Relaxed structures from a DFT study of Pb on Ag's site at the intrinsic stacking fault on (111) in Ag (Fm-3m)

They can include metastable forms, forms that only their symmetry keeps from distorting, and reference structures, such as a clean host or a free molecule. Many lattices were held, and may come from another functional. Learned potentials proposed many of the starting structures, and made any amorphous part.

A periodic cell with the fault and a point defect at one site (131 Ag and 1 Pb atoms), relaxed in r2SCAN:
132
Lattice="8.7106 -5.0291 0 0 10.0582 0 0 0 26.1051" pbc="T T T"
Ag 8.71 -3.352 2.346
Ag 4.355 -0.838 2.35
Ag 2.904 1.677 2.346
Ag 1.452 4.191 2.35
Ag 7.259 4.191 2.35
Ag 1.452 9.219 2.346
Ag 5.806 -3.353 2.351
Ag 7.259 -0.838 2.351
Ag 5.808 1.676 2.351
Ag 4.356 4.192 2.351
Ag 0 6.705 2.351
Ag 2.904 6.705 2.351
Ag 7.259 -4.189 4.714
Ag 5.804 -1.675 4.718
Ag 8.709 -1.677 4.714
Ag 1.452 0.838 4.707
Ag 4.355 0.84 4.714
Ag 7.259 0.838 4.721
Ag 2.905 3.352 4.714
Ag 5.81 3.354 4.718
Ag 1.452 5.864 4.718
Ag 4.355 5.867 4.721
Ag 0.001 8.381 4.714
Ag 2.902 8.381 4.714
Ag 7.248 -2.508 7.076
Ag 2.905 -0.001 7.074
Ag 5.805 0.004 7.086
Ag 8.708 -0.003 7.086
Ag 1.452 2.516 7.074
Ag 4.366 2.521 7.076
Ag 7.263 2.514 7.086
Ag 2.906 5.026 7.086
Ag 5.809 5.033 7.086
Ag 8.709 5.028 7.074
Ag 1.452 7.532 7.076
Ag 4.351 7.543 7.086
Ag 8.678 -3.334 9.408
Ag 2.936 1.695 9.408
Ag 1.452 9.182 9.408
Ag 5.797 -3.347 9.456
Ag 4.355 -0.838 9.459
Ag 7.249 -0.832 9.456
Ag 5.817 1.682 9.456
Ag 1.452 4.191 9.459
Ag 4.365 4.197 9.456
Ag 7.259 4.191 9.459
Ag 0 6.694 9.456
Ag 2.904 6.694 9.456
Ag 5.802 -1.673 11.851
Ag 8.673 -1.624 11.851
Pb 1.452 0.838 11.853
Ag 4.419 0.845 11.851
Ag 7.259 0.838 11.85
Ag 8.684 3.294 11.851
Ag 2.941 3.405 11.851
Ag 5.812 3.356 11.851
Ag 1.452 5.861 11.851
Ag 4.355 5.867 11.85
Ag 7.195 5.874 11.851
Ag 2.93 8.323 11.851
Ag 5.797 -3.347 14.249
Ag 4.356 -0.838 14.247
Ag 7.249 -0.832 14.249
Ag 5.817 1.682 14.249
Ag 1.452 4.191 14.247
Ag 4.365 4.197 14.249
Ag 7.259 4.191 14.247
Ag -0.001 6.694 14.249
Ag 2.904 6.694 14.249
Ag 8.677 -3.333 14.298
Ag 2.937 1.696 14.298
Ag 1.452 9.181 14.298
Ag 2.91 -1.681 16.63
Ag 5.809 -1.677 16.624
Ag 1.452 0.838 16.632
Ag 4.362 0.835 16.63
Ag 7.259 0.838 16.626
Ag 8.704 3.348 16.63
Ag -0.001 3.361 16.63
Ag 2.904 3.361 16.63
Ag 5.805 3.352 16.624
Ag 1.452 5.87 16.624
Ag 4.355 5.867 16.626
Ag 7.252 5.864 16.63
Ag 4.356 -2.515 18.992
Ag 7.26 -2.515 18.993
Ag -0.001 0 18.994
Ag 2.904 0 18.994
Ag 5.808 -0.001 18.992
Ag 1.452 2.515 18.994
Ag 4.354 2.514 18.993
Ag 7.258 2.514 18.992
Ag 0 5.03 18.992
Ag 2.903 5.03 18.992
Ag 5.806 5.028 18.992
Ag 1.452 7.545 18.993
Ag 5.808 -3.354 21.358
Ag 1.452 -0.838 21.361
Ag 4.355 -0.838 21.359
Ag 7.26 -0.838 21.358
Ag 0 1.676 21.361
Ag 2.904 1.676 21.361
Ag 5.806 1.675 21.358
Ag 1.452 4.191 21.359
Ag 4.354 4.191 21.358
Ag 7.259 4.191 21.359
Ag -0.001 6.706 21.358
Ag 2.904 6.706 21.358
Ag 7.259 -4.191 23.725
Ag 2.903 -1.676 23.725
Ag 5.807 -1.677 23.723
Ag 1.452 0.838 23.725
Ag 4.355 0.838 23.725
Ag 7.259 0.838 23.724
Ag 0 3.353 23.725
Ag 2.903 3.353 23.725
Ag 5.807 3.353 23.723
Ag 1.452 5.868 23.723
Ag 4.355 5.867 23.724
Ag 0 8.382 23.725
Ag 4.355 -2.514 26.089
Ag 7.259 -2.514 26.09
Ag 0 0 26.089
Ag 2.904 0 26.089
Ag 5.807 0 26.089
Ag 1.452 2.515 26.089
Ag 4.356 2.515 26.09
Ag 7.259 2.515 26.089
Ag 0 5.029 26.089
Ag 2.903 5.029 26.089
Ag 5.808 5.029 26.089
Ag 1.452 7.543 26.09

A periodic cell with the fault and a point defect at one site (131 Ag and 1 Pb atoms), relaxed in r2SCAN:
132
Lattice="8.7106 -5.0291 0 0 10.0582 0 0 0 26.1051" pbc="T T T"
Ag 5.807 -3.353 2.348
Ag 1.453 -0.839 2.341
Ag 4.354 -0.839 2.341
Ag 7.255 -0.836 2.345
Ag -0.001 1.678 2.341
Ag 2.904 1.676 2.333
Ag 5.808 1.678 2.341
Ag 1.45 4.191 2.341
Ag 4.357 4.191 2.341
Ag 7.262 4.193 2.345
Ag 0 6.705 2.348
Ag 2.904 6.701 2.345
Ag 7.261 -4.187 4.714
Ag 5.803 -1.677 4.714
Ag 8.7 -1.67 4.702
Ag 1.45 0.837 4.699
Ag 4.357 0.837 4.699
Ag 7.257 0.842 4.714
Ag 2.904 3.354 4.699
Ag 5.818 3.359 4.702
Ag 1.449 5.864 4.714
Ag 4.358 5.864 4.714
Ag 0.004 8.381 4.714
Ag 2.904 8.37 4.702
Ag 2.904 -0.038 7.033
Ag 1.419 2.534 7.033
Ag 4.388 2.534 7.033
Ag 7.249 -2.51 7.085
Ag 5.808 -0.001 7.085
Ag 8.702 0.006 7.085
Ag 7.268 2.519 7.085
Ag 2.904 5.03 7.085
Ag 5.816 5.035 7.085
Ag 8.71 5.029 7.085
Ag 1.451 7.533 7.085
Ag 4.356 7.533 7.085
Ag 5.807 -3.353 9.475
Ag 8.647 -3.352 9.475
Ag 4.387 -0.893 9.475
Ag 7.259 -0.838 9.475
Pb 2.904 1.676 9.476
Ag 5.871 1.677 9.475
Ag 1.42 4.246 9.475
Ag 4.387 4.246 9.475
Ag 7.259 4.191 9.475
Ag 0 6.705 9.475
Ag 2.904 6.705 9.475
Ag 1.42 9.165 9.475
Ag 5.815 -1.682 11.869
Ag 8.709 -1.675 11.87
Ag 1.419 0.819 11.921
Ag 4.388 0.819 11.921
Ag 7.268 0.834 11.869
Ag 8.703 3.347 11.869
Ag 2.904 3.391 11.921
Ag 5.809 3.354 11.87
Ag 1.451 5.877 11.869
Ag 4.356 5.877 11.869
Ag 7.25 5.863 11.869
Ag 2.904 8.38 11.87
Ag 7.257 -0.837 14.249
Ag 7.261 4.192 14.249
Ag 2.904 6.703 14.249
Ag 5.807 -3.353 14.251
Ag 8.704 -3.35 14.256
Ag 4.357 -0.846 14.256
Ag 2.904 1.676 14.259
Ag 5.814 1.679 14.256
Ag 1.446 4.196 14.256
Ag 4.361 4.196 14.256
Ag 0 6.705 14.251
Ag 1.45 9.212 14.256
Ag 7.258 -4.191 16.622
Ag 2.904 -1.676 16.621
Ag 5.808 -1.677 16.622
Ag 1.451 0.838 16.623
Ag 4.356 0.838 16.623
Ag 7.26 0.838 16.622
Ag 0 3.353 16.621
Ag 2.904 3.354 16.623
Ag 5.807 3.353 16.621
Ag 1.451 5.868 16.622
Ag 4.356 5.868 16.622
Ag -0.001 8.381 16.622
Ag 4.356 -2.514 18.987
Ag 7.259 -2.515 18.987
Ag 0 0 18.988
Ag 2.904 0 18.99
Ag 5.807 0 18.988
Ag 1.452 2.515 18.99
Ag 4.356 2.515 18.99
Ag 7.258 2.514 18.987
Ag 0.001 5.029 18.987
Ag 2.904 5.029 18.988
Ag 5.806 5.029 18.987
Ag 1.451 7.544 18.987
Ag 5.807 -3.353 21.352
Ag 1.452 -0.838 21.353
Ag 4.355 -0.838 21.353
Ag 7.259 -0.838 21.352
Ag 0.001 1.676 21.353
Ag 2.904 1.676 21.353
Ag 5.807 1.676 21.353
Ag 1.452 4.191 21.353
Ag 4.355 4.191 21.353
Ag 7.258 4.191 21.352
Ag 0 6.705 21.352
Ag 2.904 6.706 21.352
Ag 7.259 -4.191 23.717
Ag 2.904 -1.677 23.718
Ag 5.807 -1.676 23.717
Ag 1.452 0.838 23.717
Ag 4.356 0.838 23.717
Ag 7.259 0.838 23.717
Ag 0 3.353 23.718
Ag 2.904 3.353 23.717
Ag 5.807 3.353 23.718
Ag 1.452 5.867 23.717
Ag 4.355 5.867 23.717
Ag 0 8.382 23.717
Ag 4.356 -2.515 26.084
Ag 7.258 -2.514 26.084
Ag 0.001 0 26.082
Ag 2.904 -0.002 26.079
Ag 5.806 0 26.082
Ag 1.45 2.515 26.079
Ag 4.357 2.515 26.079
Ag 7.26 2.515 26.084
Ag 0 5.03 26.084
Ag 2.904 5.028 26.082
Ag 5.808 5.03 26.084
Ag 1.451 7.543 26.084

A periodic cell with the fault and a point defect at one site (131 Ag and 1 Pb atoms), relaxed in r2SCAN:
132
Lattice="8.7106 -5.0291 0 0 10.0582 0 0 0 26.1051" pbc="T T T"
Ag 5.796 -3.347 2.33
Ag 1.453 -0.839 2.327
Ag 4.354 -0.834 2.342
Ag 7.256 -0.842 2.342
Ag 0 1.678 2.327
Ag 2.914 1.683 2.33
Ag 5.812 1.676 2.342
Ag 1.455 4.187 2.342
Ag 4.357 4.195 2.342
Ag 7.257 4.19 2.327
Ag 0 6.693 2.33
Ag 2.899 6.705 2.342
Ag 7.226 -4.172 4.66
Ag 2.904 -1.677 4.713
Ag 5.798 -1.671 4.713
Ag 4.365 0.843 4.713
Ag 7.258 0.828 4.713
Ag 1.485 0.857 4.66
Ag 0 3.354 4.713
Ag 2.912 3.359 4.713
Ag 5.806 3.352 4.713
Ag 1.452 5.857 4.713
Ag 4.346 5.872 4.713
Ag 0 8.343 4.66
Ag 4.355 -2.515 7.104
Ag 7.227 -2.46 7.103
Pb 0 0 7.103
Ag 2.967 0 7.103
Ag 5.807 0 7.104
Ag 4.355 2.515 7.104
Ag 7.227 2.459 7.103
Ag 1.484 2.57 7.103
Ag 0 5.029 7.104
Ag 2.904 5.029 7.104
Ag 5.744 5.029 7.103
Ag 1.484 7.489 7.103
Ag 5.806 -3.352 9.494
Ag 1.485 -0.858 9.546
Ag 4.365 -0.843 9.494
Ag 7.258 -0.828 9.494
Ag 0 1.715 9.546
Ag 2.905 1.677 9.494
Ag 5.798 1.67 9.494
Ag 1.452 4.201 9.494
Ag 4.346 4.186 9.494
Ag 7.225 4.172 9.546
Ag 0 6.704 9.494
Ag 2.912 6.7 9.494
Ag 7.257 -4.19 11.882
Ag 2.914 -1.682 11.881
Ag 5.811 -1.676 11.868
Ag 1.453 0.839 11.882
Ag 4.354 0.834 11.868
Ag 7.256 0.841 11.868
Ag 5.797 3.347 11.881
Ag 0 3.365 11.881
Ag 2.9 3.354 11.868
Ag 1.455 5.87 11.868
Ag 4.357 5.863 11.868
Ag 0 8.38 11.882
Ag 5.807 -3.353 14.246
Ag 1.453 -0.839 14.25
Ag 4.357 -0.838 14.246
Ag 7.258 -0.837 14.246
Ag 0 1.678 14.25
Ag 2.904 1.676 14.246
Ag 5.806 1.675 14.246
Ag 1.453 4.192 14.246
Ag 4.353 4.191 14.246
Ag 7.257 4.19 14.25
Ag 0 6.705 14.246
Ag 2.904 6.704 14.246
Ag 7.258 -4.191 16.618
Ag 2.903 -1.676 16.616
Ag 5.808 -1.676 16.615
Ag 1.452 0.838 16.618
Ag 4.355 0.837 16.615
Ag 7.258 0.839 16.615
Ag 0 3.353 16.616
Ag 2.903 3.353 16.615
Ag 5.807 3.353 16.616
Ag 1.452 5.868 16.615
Ag 4.356 5.866 16.615
Ag 0 8.381 16.618
Ag 4.356 -2.515 18.98
Ag 7.259 -2.515 18.982
Ag 0 0 18.982
Ag 2.903 0 18.982
Ag 5.807 0 18.98
Ag 1.451 2.514 18.982
Ag 4.355 2.514 18.98
Ag 7.259 2.515 18.982
Ag 0 5.03 18.98
Ag 2.904 5.029 18.98
Ag 5.808 5.029 18.982
Ag 1.452 7.544 18.982
Ag 5.807 -3.353 21.346
Ag 1.452 -0.838 21.346
Ag 4.355 -0.838 21.346
Ag 7.259 -0.839 21.346
Ag 0 1.677 21.346
Ag 2.904 1.676 21.346
Ag 5.808 1.677 21.346
Ag 1.452 4.19 21.346
Ag 4.356 4.191 21.346
Ag 7.259 4.191 21.346
Ag 0 6.705 21.346
Ag 2.903 6.706 21.346
Ag 7.257 -4.19 23.707
Ag 2.903 -1.676 23.71
Ag 5.807 -1.676 23.712
Ag 1.453 0.839 23.707
Ag 4.356 0.838 23.712
Ag 7.258 0.837 23.712
Ag 0 3.352 23.71
Ag 2.904 3.353 23.712
Ag 5.808 3.353 23.71
Ag 1.452 5.867 23.712
Ag 4.355 5.867 23.712
Ag 0 8.38 23.707
Ag 4.352 -2.512 26.078
Ag 7.257 -2.515 26.074
Ag 0 0 26.066
Ag 2.904 0.002 26.074
Ag 5.807 0 26.081
Ag 1.453 2.514 26.074
Ag 4.359 2.517 26.078
Ag 7.26 2.513 26.074
Ag 0 5.025 26.078
Ag 2.904 5.029 26.081
Ag 5.807 5.031 26.074
Ag 1.451 7.542 26.074

A periodic cell with the fault and a point defect at one site (131 Ag and 1 Pb atoms), relaxed in r2SCAN:
132
Lattice="8.7106 -5.0291 0 0 10.0582 0 0 0 26.1051" pbc="T T T"
Ag 5.807 -3.353 2.359
Ag 8.648 -3.353 2.359
Ag 4.387 -0.892 2.359
Ag 7.259 -0.838 2.359
Pb 2.904 1.676 2.36
Ag 5.869 1.676 2.359
Ag 1.421 4.245 2.359
Ag 4.386 4.245 2.359
Ag 7.259 4.191 2.359
Ag 0 6.705 2.359
Ag 2.904 6.705 2.359
Ag 1.421 9.166 2.359
Ag 2.904 -1.676 4.747
Ag 5.817 -1.682 4.748
Ag 7.269 0.832 4.748
Ag 8.701 3.347 4.748
Ag 0.001 3.352 4.747
Ag 5.806 3.352 4.747
Ag 1.452 5.879 4.748
Ag 4.355 5.879 4.748
Ag 7.249 5.861 4.748
Ag 1.419 0.819 4.802
Ag 4.388 0.819 4.802
Ag 2.904 3.391 4.802
Ag 4.358 -2.51 7.117
Ag 7.262 -2.519 7.117
Ag 2.904 -0.001 7.135
Ag 5.819 -0.007 7.132
Ag 1.451 2.515 7.135
Ag 4.356 2.515 7.135
Ag 7.256 2.51 7.117
Ag 0.006 5.029 7.117
Ag 2.904 5.043 7.132
Ag 5.801 5.029 7.117
Ag 8.698 5.022 7.132
Ag 1.449 7.548 7.117
Ag 5.807 -3.353 9.483
Ag 1.45 -0.838 9.492
Ag 4.357 -0.838 9.492
Ag 7.264 -0.841 9.488
Ag -0.001 1.674 9.492
Ag 2.904 1.676 9.502
Ag 5.808 1.674 9.492
Ag 1.453 4.192 9.492
Ag 4.354 4.192 9.492
Ag 7.254 4.188 9.488
Ag 0 6.705 9.483
Ag 2.904 6.711 9.488
Ag 7.258 -4.191 11.857
Ag 2.904 -1.675 11.861
Ag 5.808 -1.677 11.857
Ag 1.45 0.837 11.865
Ag 4.357 0.837 11.865
Ag 7.26 0.838 11.857
Ag 0.001 3.352 11.861
Ag 2.904 3.354 11.865
Ag 5.806 3.352 11.861
Ag 1.451 5.868 11.857
Ag 4.356 5.868 11.857
Ag -0.001 8.381 11.857
Ag 5.807 -3.353 14.232
Ag 1.452 -0.839 14.234
Ag 4.355 -0.839 14.234
Ag 7.258 -0.838 14.233
Ag 0 1.677 14.234
Ag 2.904 1.676 14.234
Ag 5.807 1.677 14.234
Ag 1.451 4.191 14.234
Ag 4.356 4.191 14.234
Ag 7.259 4.191 14.233
Ag 0 6.705 14.232
Ag 2.904 6.705 14.233
Ag 7.259 -4.19 16.603
Ag 2.904 -1.677 16.604
Ag 5.806 -1.676 16.603
Ag 1.452 0.838 16.602
Ag 4.356 0.838 16.602
Ag 7.258 0.839 16.603
Ag -0.001 3.353 16.604
Ag 2.904 3.353 16.602
Ag 5.808 3.353 16.604
Ag 1.451 5.867 16.603
Ag 4.356 5.867 16.603
Ag 0.001 8.382 16.603
Ag 7.257 -2.514 18.971
Ag 0.001 0.001 18.968
Ag 2.904 -0.002 18.964
Ag 5.806 0.001 18.968
Ag 8.709 0.001 18.971
Ag 1.45 2.516 18.964
Ag 4.357 2.516 18.964
Ag 7.26 2.515 18.971
Ag 2.904 5.028 18.968
Ag 5.808 5.03 18.971
Ag 1.451 7.542 18.971
Ag 4.356 7.542 18.971
Ag 5.807 -3.353 21.342
Ag 1.453 -0.84 21.332
Ag 4.354 -0.84 21.332
Ag 7.254 -0.835 21.337
Ag -0.001 1.679 21.332
Ag 2.904 1.676 21.322
Ag 5.808 1.679 21.332
Ag 1.45 4.19 21.332
Ag 4.358 4.19 21.332
Ag 7.264 4.194 21.337
Ag 0 6.705 21.342
Ag 2.904 6.699 21.337
Ag 7.262 -4.186 23.707
Ag 5.801 -1.676 23.707
Ag 8.698 -1.669 23.692
Ag 1.451 0.838 23.688
Ag 4.356 0.838 23.688
Ag 7.256 0.843 23.707
Ag 2.904 3.354 23.688
Ag 5.819 3.36 23.692
Ag 1.449 5.862 23.707
Ag 4.358 5.862 23.707
Ag 0.006 8.382 23.707
Ag 2.904 8.368 23.692
Ag 2.904 -0.038 26.021
Ag 1.419 2.533 26.021
Ag 4.388 2.533 26.021
Ag 7.249 -2.509 26.075
Ag 0.001 0.001 26.075
Ag 5.806 0.001 26.075
Ag 8.701 0.006 26.075
Ag 7.269 2.52 26.075
Ag 2.904 5.028 26.075
Ag 5.817 5.035 26.075
Ag 1.452 7.532 26.075
Ag 4.355 7.532 26.075

A periodic cell with the fault and a point defect at one site (131 Ag and 1 Pb atoms), relaxed in r2SCAN:
132
Lattice="8.7106 -5.0291 0 0 10.0582 0 0 0 26.1051" pbc="T T T"
Ag 5.806 -3.352 2.378
Ag 1.485 -0.857 2.43
Ag 4.365 -0.843 2.377
Ag 7.258 -0.827 2.377
Ag 0 1.715 2.43
Ag 2.905 1.677 2.378
Ag 5.798 1.67 2.377
Ag 1.452 4.202 2.377
Ag 4.346 4.186 2.377
Ag 7.226 4.172 2.43
Ag 0 6.704 2.378
Ag 2.912 6.7 2.377
Ag 5.811 -1.676 4.747
Ag 4.354 0.834 4.747
Ag 7.256 0.842 4.747
Ag 2.899 3.353 4.747
Ag 1.454 5.871 4.747
Ag 4.357 5.863 4.747
Ag 7.257 -4.19 4.762
Ag 2.914 -1.683 4.76
Ag 1.453 0.839 4.762
Ag 5.796 3.347 4.76
Ag 0 3.365 4.76
Ag 0 8.38 4.762
Ag 4.359 -2.517 7.116
Ag 7.26 -2.513 7.12
Ag 0 0 7.128
Ag 2.904 -0.001 7.12
Ag 5.807 0 7.113
Ag 1.451 2.516 7.12
Ag 4.352 2.513 7.116
Ag 7.257 2.515 7.12
Ag 0 5.033 7.116
Ag 2.904 5.029 7.113
Ag 5.807 5.028 7.12
Ag 1.453 7.544 7.12
Ag 5.808 -3.353 9.484
Ag 1.453 -0.839 9.487
Ag 4.356 -0.838 9.482
Ag 7.259 -0.838 9.482
Ag 0 1.678 9.487
Ag 2.903 1.676 9.484
Ag 5.807 1.676 9.482
Ag 1.452 4.191 9.482
Ag 4.355 4.191 9.482
Ag 7.258 4.19 9.487
Ag 0 6.706 9.484
Ag 2.904 6.705 9.482
Ag 7.258 -4.191 11.854
Ag 2.903 -1.676 11.853
Ag 5.807 -1.677 11.853
Ag 1.452 0.838 11.854
Ag 4.355 0.838 11.853
Ag 7.259 0.838 11.853
Ag 0 3.352 11.853
Ag 2.903 3.352 11.853
Ag 5.807 3.353 11.853
Ag 1.452 5.868 11.853
Ag 4.356 5.867 11.853
Ag 0 8.381 11.854
Ag 5.807 -3.353 14.227
Ag 1.452 -0.838 14.227
Ag 4.355 -0.838 14.227
Ag 7.259 -0.838 14.227
Ag 0 1.677 14.227
Ag 2.903 1.676 14.227
Ag 5.807 1.677 14.227
Ag 1.452 4.191 14.227
Ag 4.356 4.191 14.227
Ag 7.258 4.191 14.227
Ag 0 6.706 14.227
Ag 2.903 6.706 14.227
Ag 7.258 -4.19 16.593
Ag 2.903 -1.676 16.597
Ag 5.807 -1.676 16.598
Ag 1.453 0.839 16.593
Ag 4.356 0.838 16.598
Ag 7.259 0.838 16.598
Ag 0 3.352 16.597
Ag 2.904 3.353 16.598
Ag 5.808 3.353 16.597
Ag 1.452 5.867 16.598
Ag 4.355 5.867 16.598
Ag 0 8.38 16.593
Ag 4.352 -2.513 18.964
Ag 7.257 -2.515 18.961
Ag 0 0 18.952
Ag 2.904 0.001 18.961
Ag 5.807 0 18.967
Ag 1.453 2.514 18.961
Ag 4.359 2.517 18.964
Ag 7.26 2.513 18.961
Ag 0 5.025 18.964
Ag 2.904 5.029 18.967
Ag 5.807 5.031 18.961
Ag 1.451 7.542 18.961
Ag 5.796 -3.347 21.321
Ag 1.453 -0.839 21.318
Ag 4.354 -0.834 21.333
Ag 7.256 -0.842 21.333
Ag 0 1.678 21.318
Ag 2.914 1.683 21.321
Ag 5.811 1.676 21.333
Ag 1.454 4.187 21.333
Ag 4.357 4.195 21.333
Ag 7.257 4.19 21.318
Ag 0 6.693 21.321
Ag 2.899 6.705 21.333
Ag 7.226 -4.172 23.651
Ag 2.905 -1.677 23.703
Ag 5.798 -1.67 23.703
Ag 4.365 0.843 23.703
Ag 7.258 0.827 23.703
Ag 1.485 0.857 23.651
Ag 0 3.354 23.703
Ag 2.912 3.359 23.703
Ag 5.806 3.352 23.703
Ag 1.452 5.857 23.703
Ag 4.346 5.872 23.703
Ag 0 8.343 23.651
Ag 4.355 -2.515 26.093
Ag 7.227 -2.46 26.093
Pb 0 0 26.093
Ag 2.967 0 26.093
Ag 5.807 0 26.093
Ag 4.355 2.515 26.093
Ag 7.227 2.46 26.093
Ag 1.484 2.57 26.093
Ag 0 5.029 26.093
Ag 2.904 5.029 26.093
Ag 5.744 5.029 26.093
Ag 1.484 7.489 26.093
